Relaxed crystal structures

PbAlF5 (C2/m), relaxed in r2SCAN+rVV10:
{"group": "C2/m", "cell": {"a": 8.619, "b": 3.77, "c": 5.74, "beta": 114.72}, "sites": [["Al", "2a", 0, 0, 0], ["F", "2b", 0, 0.5, 0], ["Pb", "2d", 0, 0.5, 0.5], ["F", "4i", 0.1723, 0, 0.3104], ["F", "4i", 0.1319, 0, 0.8298]]}

PbAlF5 (Cmmm), relaxed in r2SCAN+rVV10:
{"group": "Cmmm", "cell": {"a": 8.476, "b": 3.79, "c": 5.475}, "sites": [["Al", "2a", 0, 0, 0], ["F", "2b", 0.5, 0, 0], ["Pb", "2c", 0.5, 0, 0.5], ["F", "8o", 0.1401, 0, 0.242]]}

PbScSnF7 (P4/nmm), relaxed in r2SCAN+rVV10:
{"group": "P4/nmm", "origin": 2, "cell": {"a": 3.982, "c": 19.885}, "sites": [["Pb", "2c", 0.25, 0.25, 0.0739], ["Sc", "2c", 0.25, 0.25, 0.7907], ["Sn", "2c", 0.25, 0.25, 0.5683], ["F", "2a", 0.75, 0.25, 0], ["F", "2c", 0.25, 0.25, 0.9011], ["F", "4f", 0.75, 0.25, 0.1876], ["F", "2c", 0.25, 0.25, 0.6996], ["F", "4f", 0.75, 0.25, 0.3889]]}

PbScF5 (P4/nmm), relaxed in r2SCAN+rVV10:
{"group": "P4/nmm", "origin": 2, "cell": {"a": 3.955, "c": 11.681}, "sites": [["Pb", "2c", 0.25, 0.25, 0.1274], ["Sc", "2c", 0.25, 0.25, 0.6416], ["F", "2a", 0.75, 0.25, 0], ["F", "2c", 0.25, 0.25, 0.8282], ["F", "4f", 0.75, 0.25, 0.3168], ["F", "2c", 0.25, 0.25, 0.4801]]}

PbAlF5 (P4/nmm), relaxed in r2SCAN+rVV10:
{"group": "P4/nmm", "origin": 2, "cell": {"a": 3.754, "c": 11.49}, "sites": [["Pb", "2c", 0.25, 0.25, 0.1387], ["Al", "2c", 0.25, 0.25, 0.6433], ["F", "2a", 0.75, 0.25, 0], ["F", "2c", 0.25, 0.25, 0.8096], ["F", "4f", 0.75, 0.25, 0.3286], ["F", "2c", 0.25, 0.25, 0.4998]]}

PbBeF6 (R-3), relaxed in PBEsol:
{"group": "R-3", "cell": {"a": 4.934, "c": 13.207}, "sites": [["Pb", "3a", 0, 0, 0], ["Be", "3b", 0, 0, 0.5], ["F", "18f", 0.3202, 0.3692, 0.0906]]}

PbMgF6 (R3), relaxed in r2SCAN+rVV10:
{"group": "R3", "cell": {"a": 5.51, "c": 13.251}, "sites": [["Pb", "3a", 0, 0, 0], ["Mg", "3a", 0, 0, 0.3379], ["F", "9b", 0.3021, 0.3423, 0.0815], ["F", "9b", 0.0465, 0.3478, 0.9215]]}
